Relaxed structures from a DFT study of In on Sn's site in SnO2 (P42/mnm)

They can include metastable forms and reference structures, such as a clean host or a free molecule. Learned potentials proposed many of the starting structures, and made any amorphous part.

A periodic cell (InO80Sn39, charge +1, net moment 2 μB), relaxed in HSE06:
120
Lattice="9.5091 -4.7546 -6.3757 -4.7546 -9.5091 6.3757 -9.5091 4.7546 -6.3757" pbc="T T T"
O 0.943 -0.944 -11.102
O 1.462 -3.295 -9.584
O -1.412 -1.476 -9.584
O -3.336 1.48 -9.547
O -3.846 -5.68 -7.975
O -0.896 -3.841 -7.976
O 3.835 -3.826 -7.979
Sn -2.35 -2.409 -7.975
Sn 2.372 -2.368 -7.975
O -3.783 -0.945 -7.991
O 0.907 -0.908 -7.978
O -5.633 0.854 -7.954
O -3.264 -8.062 -6.376
O -1.448 -6.188 -6.376
O 3.303 -6.199 -6.376
Sn -4.759 -4.757 -6.376
Sn 0.022 -4.759 -6.376
Sn 4.751 -4.74 -6.376
O -3.286 -3.314 -6.376
O 1.457 -3.285 -6.376
O 6.223 -3.298 -6.376
O -6.181 -1.478 -6.376
O -1.443 -1.473 -6.376
Sn -4.683 -0.075 -6.376
Sn 0.002 -0.01 -6.376
O -8.056 1.476 -6.376
O -3.33 1.467 -6.376
O -0.939 -8.574 -4.782
O 3.842 -8.575 -4.785
Sn 7.132 -7.151 -4.794
Sn -7.171 -7.093 -4.764
Sn -2.381 -7.112 -4.791
Sn 2.388 -7.128 -4.783
O -3.846 -5.68 -4.777
O 0.937 -5.672 -4.776
O 5.695 -5.676 -4.797
O -5.677 -3.837 -4.783
O -0.896 -3.841 -4.776
O 3.835 -3.825 -4.773
Sn -7.125 -2.382 -4.783
Sn -2.35 -2.409 -4.778
Sn 2.372 -2.368 -4.777
O -8.568 -0.916 -4.789
O -3.783 -0.945 -4.762
O 0.907 -0.908 -4.774
O -5.633 0.854 -4.798
Sn -7.033 2.277 -4.784
O -5.738 -8.534 -4.653
O -1.468 -10.959 -3.211
Sn -0.012 -9.484 -3.192
Sn 4.745 -9.505 -3.192
O -3.299 -8.083 -3.204
O 6.224 -8.064 -3.194
O 1.454 -8.045 -3.19
O -6.251 -6.171 -3.168
O -1.463 -6.213 -3.186
O 3.314 -6.216 -3.186
Sn -4.764 -4.75 -3.185
Sn 0.007 -4.77 -3.183
Sn 4.782 -4.781 -3.203
Sn -9.521 -4.73 -3.184
O -8.055 -3.291 -3.187
O -3.285 -3.309 -3.183
O 1.462 -3.295 -3.168
O -10.972 -1.459 -3.191
O -6.195 -1.461 -3.19
O -1.412 -1.476 -3.169
Sn -9.502 -0.016 -3.194
Sn -4.727 -0.026 -3.173
O -3.336 1.48 -3.206
Sn -4.835 -9.433 -3.109
Sn 2.338 -11.848 -1.612
O 0.89 -10.413 -1.594
O -0.94 -8.581 -1.6
O 3.832 -8.591 -1.593
Sn -7.172 -7.1 -1.584
Sn -2.39 -7.131 -1.596
Sn 2.384 -7.136 -1.594
O -8.631 -5.664 -1.586
O -3.853 -5.695 -1.598
O 0.941 -5.67 -1.587
O -10.448 -3.82 -1.595
O -5.667 -3.82 -1.592
O -0.91 -3.843 -1.596
Sn 2.476 -2.478 -1.592
Sn -11.891 -2.357 -1.586
Sn -7.122 -2.374 -1.594
Sn -2.377 -2.397 -1.582
O -8.572 -0.918 -1.601
O -3.814 -0.921 -1.58
O 0.943 -0.944 -1.65
O -5.717 -8.556 -1.536
In 4.569 -14.08 0
O -1.473 -10.951 0
O 3.299 -10.98 0
Sn -0.023 -9.485 0
O -3.305 -8.058 0
O 1.449 -8.048 0
O -10.997 -6.201 0
O -6.253 -6.174 0
O -1.462 -6.215 0
Sn -4.766 -4.761 0
Sn -0.007 -4.766 0
Sn -9.526 -4.72 0
O -8.055 -3.287 0
O -3.299 -3.328 0
O -1.424 -1.512 0
O -5.717 -8.556 1.535
O 0.89 -10.413 1.593
O -0.94 -8.581 1.599
Sn -7.172 -7.1 1.583
Sn -2.39 -7.131 1.595
O -8.631 -5.664 1.585
O -3.853 -5.695 1.597
O -0.91 -3.843 1.595
Sn -4.835 -9.433 3.108
O -1.468 -10.959 3.21
O -3.3 -8.083 3.203
O -6.251 -6.171 3.167
O -5.738 -8.534 4.652

A periodic cell (InO80Sn39, net moment 1 μB), relaxed in HSE06:
120
Lattice="9.5091 -4.7546 -6.3757 -4.7546 -9.5091 6.3757 -9.5091 4.7546 -6.3757" pbc="T T T"
O 0.929 -0.93 -11.103
O 1.473 -3.317 -9.557
O -1.459 -1.471 -9.56
Sn 0.001 -0.005 -9.56
O -3.34 1.478 -9.55
O -3.837 -5.668 -7.977
O -0.912 -3.84 -7.972
O 3.831 -3.826 -7.963
Sn -2.369 -2.397 -7.974
Sn 2.38 -2.374 -7.969
O -3.814 -0.942 -7.968
O 0.925 -0.927 -7.966
O -5.639 0.856 -7.968
O -3.254 -8.033 -6.396
O -1.44 -6.187 -6.368
O 3.301 -6.204 -6.373
Sn -4.758 -4.759 -6.375
Sn 0.013 -4.752 -6.373
Sn 4.756 -4.747 -6.376
O -3.294 -3.307 -6.372
O 1.457 -3.29 -6.368
O 6.213 -3.296 -6.376
O -6.198 -1.466 -6.375
O -1.453 -1.464 -6.375
Sn -4.724 -0.034 -6.361
Sn 0 -0.004 -6.398
O -8.061 1.471 -6.399
O -3.318 1.462 -6.381
In -4.839 -9.425 -6.318
O -0.923 -8.581 -4.781
O 3.825 -8.59 -4.785
Sn -7.148 -7.117 -4.768
Sn -2.384 -7.133 -4.788
Sn 2.379 -7.131 -4.783
Sn 7.146 -7.143 -4.792
O -3.84 -5.675 -4.778
O 0.936 -5.667 -4.775
O 5.687 -5.684 -4.797
O -5.676 -3.83 -4.784
O -0.904 -3.826 -4.776
O 3.831 -3.833 -4.772
Sn -7.13 -2.377 -4.783
Sn -2.364 -2.388 -4.779
Sn 2.369 -2.366 -4.776
O -8.582 -0.922 -4.791
O -3.814 -0.925 -4.762
O 0.902 -0.901 -4.779
O -5.686 0.923 -4.801
Sn -7.153 2.398 -4.779
O -5.729 -8.537 -4.663
O -1.439 -10.974 -3.183
Sn -0.009 -9.5 -3.186
Sn 4.748 -9.506 -3.193
O 6.21 -8.062 -3.198
O -3.293 -8.049 -3.182
O 1.453 -8.049 -3.188
O -6.249 -6.167 -3.172
O -1.454 -6.21 -3.192
O 3.311 -6.22 -3.189
Sn -4.763 -4.754 -3.187
Sn -0.002 -4.763 -3.185
Sn 4.786 -4.788 -3.202
Sn -9.504 -4.745 -3.185
O -8.051 -3.293 -3.187
O -3.295 -3.302 -3.191
O 1.459 -3.295 -3.172
O -10.967 -1.455 -3.193
O -1.426 -1.466 -3.174
O -6.212 -1.449 -3.192
Sn -9.497 -0.005 -3.189
Sn -4.77 0.016 -3.19
O -3.321 1.474 -3.203
O 0.96 -0.959 -1.683
Sn 2.368 -11.877 -1.602
O 0.917 -10.422 -1.592
O -5.683 -8.586 -1.59
O -0.925 -8.581 -1.591
O 3.831 -8.59 -1.593
Sn -7.14 -7.132 -1.596
Sn -2.383 -7.128 -1.598
Sn 2.381 -7.136 -1.594
O -8.607 -5.676 -1.588
O -3.843 -5.68 -1.596
O 0.935 -5.671 -1.592
O -10.432 -3.819 -1.604
O -5.669 -3.818 -1.594
O -0.925 -3.841 -1.601
Sn 2.48 -2.48 -1.595
Sn -11.879 -2.351 -1.587
Sn -7.124 -2.372 -1.594
Sn -2.401 -2.387 -1.587
O -8.58 -0.923 -1.593
O -3.843 -0.917 -1.603
O -1.462 -10.957 0.008
O 3.298 -10.97 0
Sn -0.006 -9.501 0
O -3.3 -8.055 0
O 1.453 -8.051 0
O -10.985 -6.2 -0.024
O -6.234 -6.192 -0.008
O -1.458 -6.212 -0.001
Sn -4.763 -4.761 -0.001
Sn -0.005 -4.755 -0.005
Sn -9.523 -4.734 -0.007
O -8.055 -3.291 -0.003
O -3.312 -3.325 0.005
O -1.468 -1.509 -0.021
O -5.714 -8.555 1.529
O 0.909 -10.423 1.593
O -0.927 -8.587 1.599
Sn -7.168 -7.1 1.581
Sn -2.38 -7.135 1.593
O -8.611 -5.66 1.584
O -3.848 -5.697 1.596
O -0.912 -3.846 1.595
Sn -4.841 -9.424 3.114
O -1.459 -10.964 3.204
O -3.294 -8.079 3.2
O -6.23 -6.193 3.172
O -5.703 -8.564 4.703

A periodic cell (InO80Sn39, charge -1), relaxed in HSE06:
120
Lattice="9.5091 -4.7546 -6.3757 -4.7546 -9.5091 6.3757 -9.5091 4.7546 -6.3757" pbc="T T T"
O 0.945 -0.946 -11.082
O 1.474 -3.323 -9.551
O -1.468 -1.462 -9.556
Sn 0 0 -9.568
O -3.327 1.473 -9.551
O -3.83 -5.665 -7.976
O -0.918 -3.826 -7.971
O 3.83 -3.835 -7.963
Sn -2.382 -2.376 -7.972
Sn 2.379 -2.375 -7.969
O -3.843 -0.921 -7.967
O 0.923 -0.922 -7.961
O -5.69 0.922 -7.967
O -3.25 -8.008 -6.376
O -1.433 -6.187 -6.376
O 3.3 -6.211 -6.376
Sn -4.755 -4.762 -6.376
Sn 4.763 -4.756 -6.376
Sn 0.005 -4.747 -6.376
O -3.302 -3.299 -6.376
O 1.458 -3.297 -6.376
O 6.209 -3.297 -6.376
O -6.213 -1.455 -6.376
O -1.462 -1.455 -6.376
Sn -4.764 0.006 -6.376
Sn 0 0 -6.376
O -8.054 1.455 -6.376
O -3.305 1.457 -6.376
O -0.908 -8.584 -4.773
O 3.827 -8.588 -4.783
Sn -7.121 -7.143 -4.775
Sn -2.373 -7.129 -4.787
Sn 2.377 -7.132 -4.783
Sn 7.127 -7.134 -4.787
O -3.83 -5.665 -4.776
O 0.927 -5.676 -4.783
O 5.662 -5.679 -4.773
O -5.677 -3.829 -4.784
O -0.918 -3.826 -4.781
O 3.83 -3.835 -4.789
Sn -7.132 -2.377 -4.782
Sn -2.382 -2.376 -4.78
Sn 2.379 -2.375 -4.783
O -8.588 -0.925 -4.784
O -3.843 -0.921 -4.784
O 0.923 -0.922 -4.791
O -5.69 0.922 -4.785
Sn -7.144 2.389 -4.775
O -5.7 -8.563 -4.706
O -1.428 -10.981 -3.176
Sn 0.008 -9.516 -3.186
Sn 4.75 -9.509 -3.19
O 1.458 -8.054 -3.187
O 6.203 -8.056 -3.19
O -3.287 -8.046 -3.18
O -6.229 -6.186 -3.176
O -1.449 -6.208 -3.19
O 3.296 -6.209 -3.187
Sn -9.501 -4.762 -3.19
Sn -4.759 -4.755 -3.186
Sn 0.004 -4.754 -3.19
Sn 4.746 -4.747 -3.186
O -8.051 -3.299 -3.189
O -3.307 -3.301 -3.186
O 1.474 -3.323 -3.201
O -10.958 -1.453 -3.186
O -6.213 -1.455 -3.189
O -1.468 -1.462 -3.196
Sn -9.505 0.001 -3.186
Sn -4.764 0.008 -3.19
Sn 0 0 -3.184
O -3.327 1.473 -3.2
O 0.944 -0.946 -1.67
Sn 2.388 -11.898 -1.601
O 0.935 -10.431 -1.591
O -5.678 -8.586 -1.586
O -0.912 -8.588 -1.592
O 3.832 -8.583 -1.592
Sn -7.134 -7.134 -1.594
Sn -2.373 -7.132 -1.596
Sn 2.377 -7.132 -1.594
O -8.585 -5.673 -1.587
O -3.837 -5.682 -1.595
O 0.922 -5.68 -1.592
O -10.417 -3.829 -1.603
O -5.682 -3.833 -1.594
O -0.925 -3.844 -1.6
Sn -11.882 -2.375 -1.589
Sn -7.132 -2.377 -1.593
Sn -2.382 -2.38 -1.589
Sn 2.366 -2.365 -1.601
O -8.582 -0.921 -1.593
O -3.848 -0.925 -1.603
O -1.45 -10.965 0
O 3.299 -10.963 0
Sn 0.009 -9.515 0
O -3.293 -8.053 0
O 1.458 -8.054 0
O -10.964 -6.211 0
O -6.213 -6.211 0
O -1.453 -6.209 0
Sn -9.518 -4.752 0
Sn -4.76 -4.762 0
Sn 0 -4.747 0
O -8.055 -3.298 0
O -3.322 -3.322 0
O -1.506 -1.501 0
In -0.001 0 0
O 0.935 -10.431 1.591
O -5.678 -8.586 1.585
O -0.912 -8.588 1.591
Sn -7.134 -7.134 1.593
Sn -2.373 -7.132 1.596
O -8.585 -5.673 1.587
O -3.837 -5.682 1.595
O -0.925 -3.844 1.6
O -1.428 -10.981 3.175
O -3.287 -8.046 3.18
O -6.229 -6.186 3.175
O -5.699 -8.563 4.706

A periodic cell (InO80Sn39, charge +1, net moment 2 μB), relaxed in DD-r2SCAN (24.3% exact exchange):
120
Lattice="9.4416 -4.7208 -6.343 -4.7208 -9.4416 6.343 -9.4416 4.7208 -6.343" pbc="T T T"
O 0.935 -0.935 -11.049
O 1.447 -3.271 -9.536
O -1.401 -1.463 -9.534
O -3.317 1.471 -9.496
O -3.821 -5.639 -7.934
O -0.893 -3.81 -7.934
O 3.803 -3.794 -7.938
Sn -2.335 -2.391 -7.934
Sn 2.353 -2.349 -7.934
O -3.756 -0.938 -7.95
O 0.9 -0.902 -7.937
O -5.596 0.85 -7.912
O -3.246 -8.006 -6.343
O 3.279 -6.151 -6.343
O -1.438 -6.141 -6.343
Sn -4.728 -4.721 -6.343
Sn 0.02 -4.724 -6.343
Sn 4.715 -4.704 -6.343
O -3.267 -3.29 -6.343
O 1.442 -3.262 -6.343
O 6.176 -3.274 -6.343
O -6.137 -1.465 -6.343
O -1.432 -1.459 -6.343
Sn -4.65 -0.074 -6.343
Sn 0 -0.008 -6.343
O -8.004 1.466 -6.343
O -3.31 1.457 -6.343
O -0.938 -8.51 -4.756
O 3.811 -8.509 -4.76
Sn -2.368 -7.059 -4.765
Sn 2.368 -7.076 -4.758
Sn 7.08 -7.098 -4.769
O -3.821 -5.639 -4.751
O 0.93 -5.632 -4.751
O 5.655 -5.635 -4.771
O -5.642 -3.806 -4.758
O -0.893 -3.81 -4.752
Sn -7.077 -2.363 -4.758
Sn -2.335 -2.391 -4.752
Sn 2.353 -2.349 -4.751
O -8.508 -0.908 -4.765
O -5.597 0.85 -4.774
Sn -6.985 2.262 -4.76
Sn -7.124 -7.039 -4.739
O 3.803 -3.794 -4.748
O -3.756 -0.938 -4.736
O 0.9 -0.902 -4.749
O -5.703 -8.468 -4.624
O -1.459 -10.878 -3.195
Sn -0.016 -9.415 -3.175
Sn 4.709 -9.434 -3.175
O -3.28 -8.026 -3.187
O 1.438 -7.988 -3.173
O 6.176 -8.006 -3.177
O -1.453 -6.164 -3.169
O 3.29 -6.168 -3.169
O -6.209 -6.122 -3.151
Sn -9.458 -4.694 -3.167
Sn -4.733 -4.713 -3.168
Sn 0.005 -4.734 -3.166
Sn 4.746 -4.746 -3.186
O -8.003 -3.267 -3.17
O -3.266 -3.286 -3.166
O -1.401 -1.463 -3.151
O -10.895 -1.443 -3.174
O -6.152 -1.448 -3.173
Sn -9.436 -0.013 -3.177
Sn -4.696 -0.025 -3.157
O -3.317 1.471 -3.189
Sn -4.804 -9.363 -3.091
O 1.448 -3.271 -3.15
Sn 2.317 -11.76 -1.604
O 0.881 -10.338 -1.584
O -0.939 -8.516 -1.591
O 3.8 -8.526 -1.584
Sn -2.376 -7.077 -1.587
Sn 2.364 -7.083 -1.585
Sn -7.124 -7.047 -1.575
O -3.827 -5.654 -1.589
O -8.571 -5.623 -1.577
O 0.934 -5.629 -1.578
O -10.38 -3.789 -1.586
O -5.631 -3.789 -1.583
O -0.907 -3.811 -1.587
Sn 2.457 -2.459 -1.583
Sn -7.074 -2.355 -1.585
Sn -2.362 -2.377 -1.573
Sn -11.809 -2.338 -1.577
O -8.511 -0.911 -1.592
O -3.787 -0.914 -1.571
O 0.935 -0.935 -1.637
O -5.681 -8.491 -1.526
In 4.526 -13.97 0
O -1.464 -10.869 0
O 3.275 -10.899 0
Sn -0.027 -9.415 0
O -3.286 -8.001 0
O 1.433 -7.99 0
O -10.92 -6.153 0
O -1.453 -6.166 0
O -6.21 -6.125 0
Sn -9.463 -4.685 0
Sn -4.734 -4.725 0
Sn -0.008 -4.729 0
O -8.003 -3.263 0
O -3.279 -3.304 0
O -1.413 -1.497 0
O -5.681 -8.491 1.526
O 0.881 -10.338 1.585
O -0.939 -8.516 1.592
Sn -2.376 -7.077 1.588
Sn -7.124 -7.047 1.575
O -3.827 -5.654 1.59
O -8.571 -5.623 1.578
O -0.907 -3.811 1.587
Sn -4.804 -9.363 3.091
O -1.459 -10.878 3.196
O -3.28 -8.026 3.187
O -6.208 -6.122 3.151
O -5.703 -8.468 4.624

A periodic cell (InO80Sn39, net moment 1 μB), relaxed in DD-r2SCAN (24.3% exact exchange):
120
Lattice="9.4416 -4.7208 -6.343 -4.7208 -9.4416 6.343 -9.4416 4.7208 -6.343" pbc="T T T"
O 0.924 -0.925 -11.045
O 1.461 -3.296 -9.508
O -1.447 -1.459 -9.511
Sn 0.001 -0.005 -9.51
O -3.319 1.467 -9.501
O -3.808 -5.629 -7.937
O -0.907 -3.811 -7.931
O 3.802 -3.797 -7.922
Sn -2.352 -2.38 -7.933
Sn 2.363 -2.357 -7.928
O -3.785 -0.937 -7.927
O 0.92 -0.922 -7.925
O -5.6 0.849 -7.927
O -3.233 -7.978 -6.364
Sn 0 -0.004 -6.366
O -8.005 1.459 -6.367
In -4.808 -9.355 -6.284
O 3.279 -6.158 -6.341
O -1.429 -6.141 -6.335
Sn -4.724 -4.725 -6.342
Sn 0.013 -4.718 -6.34
Sn 4.721 -4.713 -6.343
O -3.273 -3.285 -6.338
O 1.444 -3.268 -6.336
O 6.167 -3.274 -6.343
O -6.152 -1.454 -6.342
O -1.441 -1.451 -6.341
Sn -4.69 -0.035 -6.328
O -3.297 1.451 -6.348
O -0.919 -8.518 -4.757
O 3.796 -8.526 -4.76
Sn -2.369 -7.083 -4.763
Sn 2.361 -7.08 -4.758
Sn 7.097 -7.091 -4.767
O -3.812 -5.637 -4.753
O 0.931 -5.629 -4.75
O 5.649 -5.644 -4.772
O -5.639 -3.8 -4.759
O -0.9 -3.797 -4.752
Sn -7.08 -2.36 -4.759
Sn -2.348 -2.371 -4.754
Sn 2.352 -2.349 -4.751
O -8.52 -0.916 -4.767
O 0.897 -0.896 -4.754
O -5.648 0.918 -4.777
Sn -7.101 2.38 -4.755
Sn -7.099 -7.064 -4.743
O 3.801 -3.804 -4.747
O -3.786 -0.919 -4.737
O -5.692 -8.473 -4.635
O -1.427 -10.895 -3.166
Sn -0.01 -9.431 -3.17
Sn 4.714 -9.437 -3.176
O -3.272 -7.993 -3.165
O 1.44 -7.994 -3.171
O 6.164 -8.006 -3.182
O -1.443 -6.164 -3.175
O 3.289 -6.175 -3.172
O -6.204 -6.12 -3.155
Sn 4.752 -4.754 -3.186
Sn -9.438 -4.712 -3.168
Sn -4.729 -4.719 -3.171
Sn -0.002 -4.728 -3.169
O -7.996 -3.272 -3.171
O -3.274 -3.28 -3.174
O 1.447 -3.273 -3.155
O -1.413 -1.453 -3.158
O -10.888 -1.442 -3.177
O -6.167 -1.436 -3.176
Sn -9.43 -0.005 -3.173
Sn -4.737 0.017 -3.173
O -3.3 1.463 -3.187
O 0.954 -0.953 -1.673
Sn 2.349 -11.791 -1.594
O 0.911 -10.349 -1.584
O -5.645 -8.522 -1.582
O -0.922 -8.518 -1.583
O 3.801 -8.526 -1.585
Sn -7.091 -7.08 -1.588
Sn -2.367 -7.076 -1.589
Sn 2.364 -7.084 -1.586
O -8.545 -5.637 -1.579
O -3.815 -5.641 -1.588
O 0.93 -5.632 -1.584
O -10.361 -3.79 -1.596
O -5.63 -3.788 -1.586
O -0.921 -3.81 -1.593
Sn 2.463 -2.464 -1.586
Sn -7.074 -2.355 -1.585
Sn -2.384 -2.37 -1.579
Sn -11.796 -2.334 -1.579
O -8.518 -0.918 -1.585
O -3.815 -0.911 -1.595
O -1.451 -10.877 0.009
O 3.275 -10.889 0
Sn -0.008 -9.432 0
O -3.279 -8 0
O 1.44 -7.995 0
O -10.905 -6.155 -0.025
O -1.447 -6.165 -0.001
O -6.189 -6.145 -0.008
Sn -9.457 -4.7 -0.006
Sn -4.73 -4.727 0
Sn -0.005 -4.72 -0.004
O -8.001 -3.269 -0.003
O -3.29 -3.302 0.006
O -1.455 -1.496 -0.022
O -5.677 -8.491 1.52
O 0.903 -10.349 1.585
O -0.923 -8.524 1.591
Sn -2.364 -7.084 1.586
Sn -7.118 -7.049 1.573
O -3.82 -5.658 1.588
O -8.549 -5.621 1.576
O -0.907 -3.816 1.588
Sn -4.809 -9.354 3.097
O -1.448 -10.884 3.189
O -3.273 -8.023 3.184
O -6.185 -6.147 3.156
O -5.666 -8.5 4.677

A periodic cell (InO80Sn39, charge -1), relaxed in DD-r2SCAN (24.3% exact exchange):
120
Lattice="9.4416 -4.7208 -6.343 -4.7208 -9.4416 6.343 -9.4416 4.7208 -6.343" pbc="T T T"
O 0.94 -0.941 -11.023
O 1.462 -3.302 -9.502
O -1.456 -1.45 -9.506
Sn 0 0 -9.518
O -3.306 1.461 -9.502
O -3.801 -5.626 -7.935
O -0.914 -3.798 -7.93
O 3.8 -3.807 -7.921
Sn -2.365 -2.36 -7.931
Sn 2.362 -2.358 -7.928
O -3.814 -0.916 -7.926
O 0.918 -0.918 -7.92
O -5.651 0.916 -7.926
O -3.229 -7.954 -6.343
O 3.278 -6.165 -6.343
O -1.422 -6.142 -6.343
Sn -4.721 -4.728 -6.343
Sn 0.004 -4.714 -6.343
Sn 4.729 -4.723 -6.343
O -3.28 -3.278 -6.343
O 1.446 -3.276 -6.343
O 6.162 -3.275 -6.343
O -6.167 -1.443 -6.343
O -1.45 -1.443 -6.343
Sn -4.73 0.006 -6.343
Sn 0 0 -6.343
O -7.998 1.442 -6.343
O -3.284 1.444 -6.343
O 3.798 -8.524 -4.758
Sn -7.072 -7.091 -4.751
Sn -2.357 -7.079 -4.762
Sn 2.36 -7.081 -4.758
Sn 7.077 -7.082 -4.762
O -3.801 -5.626 -4.751
O 0.922 -5.638 -4.758
O -5.638 -3.8 -4.76
O -0.914 -3.798 -4.756
O 3.8 -3.807 -4.764
Sn -7.082 -2.36 -4.758
Sn -2.365 -2.36 -4.755
Sn 2.362 -2.358 -4.758
O -8.525 -0.921 -4.759
O -3.814 -0.916 -4.759
O 0.918 -0.918 -4.766
O -5.651 0.916 -4.76
Sn -7.092 2.371 -4.751
O -5.662 -8.5 -4.68
O -0.903 -8.521 -4.748
O 5.623 -5.641 -4.748
O -1.416 -10.902 -3.159
Sn 0.008 -9.448 -3.17
Sn 4.717 -9.441 -3.173
O -3.266 -7.991 -3.163
O 1.446 -7.999 -3.17
O 6.157 -8 -3.174
O -1.437 -6.162 -3.174
O 3.274 -6.163 -3.17
O -6.183 -6.139 -3.159
Sn -9.434 -4.728 -3.173
Sn -4.725 -4.72 -3.169
Sn 0.003 -4.721 -3.173
Sn 4.712 -4.713 -3.17
O -7.996 -3.278 -3.172
O -3.285 -3.279 -3.169
O 1.462 -3.302 -3.184
O -10.879 -1.441 -3.169
O -6.168 -1.442 -3.172
O -1.456 -1.45 -3.18
Sn -9.438 0 -3.169
Sn -4.73 0.007 -3.173
Sn 0 0 -3.168
O -3.306 1.461 -3.184
O 0.94 -0.941 -1.663
Sn 2.37 -11.812 -1.592
O 0.93 -10.357 -1.583
O -5.64 -8.523 -1.577
O -0.908 -8.525 -1.583
O 3.804 -8.52 -1.583
Sn -7.083 -7.083 -1.585
Sn -2.356 -7.081 -1.588
Sn 2.36 -7.081 -1.585
O -8.522 -5.634 -1.578
O -3.808 -5.643 -1.587
O 0.916 -5.641 -1.583
O -10.345 -3.8 -1.594
O -5.644 -3.803 -1.585
O -0.921 -3.815 -1.592
Sn -11.799 -2.359 -1.58
Sn -7.082 -2.36 -1.585
Sn -2.364 -2.362 -1.581
Sn 2.35 -2.35 -1.592
O -8.52 -0.917 -1.585
O -3.818 -0.92 -1.594
O -1.438 -10.885 0
O 3.277 -10.883 0
Sn 0.008 -9.447 0
O -3.272 -7.998 0
O 1.445 -7.998 0
O -10.883 -6.166 0
O -6.168 -6.165 0
O -1.441 -6.163 0
Sn -9.451 -4.718 0
Sn -4.726 -4.727 0
Sn -0.001 -4.713 0
O -8 -3.276 0
O -3.299 -3.299 0
O -1.492 -1.487 0
In 0 0 0
O 0.93 -10.357 1.583
O -5.64 -8.523 1.577
O -0.908 -8.525 1.584
Sn -7.083 -7.083 1.585
Sn -2.356 -7.081 1.588
O -8.522 -5.634 1.579
O -3.808 -5.643 1.587
O -0.921 -3.815 1.592
O -1.416 -10.902 3.159
O -3.266 -7.991 3.163
O -6.183 -6.139 3.159
O -5.662 -8.5 4.68

A periodic cell (InO80Sn39, charge -1), relaxed in r2SCAN:
120
Lattice="9.5192 -4.7596 -6.4013 -4.7596 -9.5192 6.4013 -9.5192 4.7596 -6.4013" pbc="T T T"
O 0.945 -0.947 -11.128
O 1.475 -3.328 -9.589
O -1.468 -1.462 -9.594
Sn 0 0 -9.606
O -3.332 1.474 -9.59
O -3.833 -5.672 -8.008
O -0.92 -3.829 -8.003
O 3.832 -3.838 -7.994
Sn -2.385 -2.379 -8.004
Sn 2.381 -2.377 -8.001
O -3.846 -0.923 -7.999
O 0.925 -0.924 -7.993
O -5.698 0.924 -7.999
O -3.256 -8.02 -6.401
O -1.435 -6.194 -6.401
O 3.304 -6.216 -6.401
Sn -4.76 -4.767 -6.401
Sn 0.004 -4.752 -6.401
Sn 4.768 -4.762 -6.401
O -3.306 -3.304 -6.401
O 1.459 -3.302 -6.401
O 6.214 -3.301 -6.401
O -6.218 -1.455 -6.401
O -1.463 -1.455 -6.401
Sn -4.769 0.006 -6.401
Sn 0 0 -6.401
O -8.064 1.455 -6.401
O -3.31 1.457 -6.401
O -0.91 -8.592 -4.792
O 3.83 -8.595 -4.802
Sn -7.128 -7.15 -4.794
Sn -2.376 -7.138 -4.806
Sn 2.379 -7.139 -4.802
Sn 7.135 -7.141 -4.806
O -3.833 -5.672 -4.794
O 0.929 -5.683 -4.802
O 5.669 -5.687 -4.792
O -5.683 -3.832 -4.803
O -0.92 -3.829 -4.8
O 3.832 -3.838 -4.808
Sn -7.14 -2.379 -4.801
Sn -2.385 -2.379 -4.799
Sn 2.381 -2.377 -4.801
O -8.596 -0.927 -4.803
O -3.846 -0.923 -4.803
O 0.925 -0.924 -4.809
O -5.698 0.924 -4.804
Sn -7.151 2.391 -4.794
O -5.706 -8.572 -4.727
O -1.428 -10.993 -3.188
Sn 0.008 -9.526 -3.199
Sn 4.755 -9.519 -3.202
O -3.292 -8.056 -3.193
O 1.458 -8.063 -3.199
O 6.209 -8.065 -3.203
O -6.235 -6.191 -3.188
O -1.45 -6.213 -3.203
O 3.3 -6.215 -3.199
Sn -9.511 -4.767 -3.202
Sn -4.764 -4.759 -3.198
Sn 0.003 -4.759 -3.202
Sn 4.75 -4.752 -3.199
O -8.061 -3.304 -3.202
O -3.311 -3.305 -3.198
O 1.475 -3.328 -3.213
O -10.969 -1.454 -3.198
O -6.219 -1.455 -3.202
O -1.468 -1.462 -3.208
Sn -9.516 0 -3.198
Sn -4.769 0.008 -3.202
Sn 0 0 -3.196
O -3.332 1.474 -3.213
O 0.945 -0.947 -1.674
Sn 2.391 -11.91 -1.607
O 0.937 -10.442 -1.597
O -5.685 -8.594 -1.592
O -0.914 -8.596 -1.598
O 3.836 -8.591 -1.598
Sn -7.142 -7.141 -1.6
Sn -2.376 -7.14 -1.602
Sn 2.379 -7.139 -1.6
O -8.593 -5.68 -1.593
O -3.84 -5.69 -1.601
O 0.923 -5.687 -1.598
O -10.429 -3.832 -1.609
O -5.689 -3.836 -1.599
O -0.927 -3.846 -1.607
Sn -11.896 -2.378 -1.595
Sn -7.14 -2.379 -1.599
Sn -2.384 -2.381 -1.595
Sn 2.368 -2.368 -1.607
O -8.59 -0.923 -1.599
O -3.85 -0.927 -1.609
O -1.45 -10.976 0
O 3.303 -10.974 0
Sn 0.009 -9.525 0
O -3.298 -8.063 0
O 1.458 -8.063 0
O -10.974 -6.217 0
O -6.219 -6.217 0
O -1.454 -6.215 0
Sn -9.528 -4.757 0
Sn -4.765 -4.767 0
Sn -0.001 -4.752 0
O -8.065 -3.303 0
O -3.326 -3.325 0
O -1.504 -1.499 0
In 0 0 0
O 0.937 -10.442 1.598
O -5.685 -8.594 1.592
O -0.914 -8.596 1.598
Sn -7.142 -7.141 1.6
Sn -2.376 -7.14 1.603
O -8.593 -5.68 1.593
O -3.84 -5.69 1.602
O -0.927 -3.846 1.607
O -1.428 -10.993 3.189
O -3.292 -8.057 3.193
O -6.235 -6.191 3.188
O -5.706 -8.572 4.727
